Relaxed structures: SbI3 on In2Se3-oct

In the stack, the two sheets are strained by up to about 3% to share a cell.

The stack (I24In26Sb8Se39), relaxed in r2SCAN+rVV10:
97
Lattice="14.7114 0 0 -7.3557 12.7405 0 0 0 27.8902" pbc="T T F"
Se 0 0 7.022
Se 10.752 0.979 7.021
Se 6.79 1.96 7.02
Se 2.828 2.94 7.021
Se -1.132 3.92 7.02
Se 9.619 4.901 7.021
Se 5.658 5.88 7.021
Se 1.697 6.86 7.021
Se -2.263 7.842 7.021
Se 8.487 8.822 7.022
Se 4.528 9.8 7.021
Se 0.567 10.78 7.021
Se -3.395 11.761 7.021
In 8.488 0.326 8.236
In 4.527 1.308 8.237
In 0.564 2.286 8.237
In 11.315 3.267 8.236
In 7.355 4.247 8.236
In 3.394 5.226 8.237
In -0.568 6.207 8.234
In 10.185 7.188 8.237
In 6.224 8.166 8.237
In 2.265 9.144 8.234
In -1.695 10.129 8.235
In -5.658 11.109 8.238
In 5.094 12.087 8.238
Se 8.487 0.325 10.751
Se 4.526 1.306 10.752
Se 0.564 2.287 10.755
Se 11.318 3.268 10.751
Se 7.355 4.248 10.751
Se 3.393 5.228 10.754
Se -0.563 6.209 10.754
Se 10.187 7.188 10.754
Se 6.223 8.167 10.754
Se 2.262 9.147 10.754
Se -1.697 10.124 10.754
Se -5.658 11.108 10.756
Se 5.093 12.085 10.756
In 2.264 0.65 12.43
In 13.019 1.636 12.427
In 9.056 2.614 12.415
In 5.087 3.592 12.421
In 1.132 4.575 12.432
In -2.825 5.558 12.42
In 7.917 6.539 12.423
In 3.955 7.518 12.425
In 0 8.492 12.435
In -3.962 9.472 12.432
In 6.789 10.455 12.432
In 2.832 11.432 12.428
In -1.133 12.404 12.418
Se 0.001 0.002 13.738
Se 10.756 0.993 13.71
Se 6.797 1.951 13.701
Se 2.83 2.928 13.722
Se -1.134 3.93 13.725
Se 9.612 4.911 13.704
Se 5.647 5.872 13.715
Se 1.699 6.858 13.736
Se -2.267 7.842 13.735
Se 8.477 8.82 13.727
Se 4.526 9.801 13.731
Se 0.576 10.783 13.728
Se -3.39 11.753 13.727
I 2.794 0.182 17.313
I 10.148 0.153 17.333
I -0.935 2.313 17.317
I 6.412 2.335 17.336
I 2.739 4.4 17.321
I 10.108 4.369 17.334
I -0.875 6.536 17.3
I 6.491 6.549 17.318
I -4.6 8.699 17.312
I 2.738 8.699 17.299
I -0.947 10.752 17.305
I 6.426 10.753 17.304
Sb 3.984 2.291 19.114
Sb 11.347 2.296 19.115
Sb 0.312 4.417 19.104
Sb 7.663 4.418 19.126
Sb 0.312 8.662 19.104
Sb 7.664 8.665 19.11
Sb -3.369 10.783 19.106
Sb 3.989 10.789 19.107
I 5.178 0.174 20.909
I 12.535 0.163 20.914
I 1.551 2.326 20.913
I 8.908 2.324 20.912
I -2.126 4.384 20.909
I 5.233 4.389 20.913
I 1.498 6.542 20.907
I 8.858 6.543 20.912
I -2.124 8.696 20.908
I 5.236 8.69 20.91
I -5.801 10.758 20.914
I 1.553 10.753 20.908
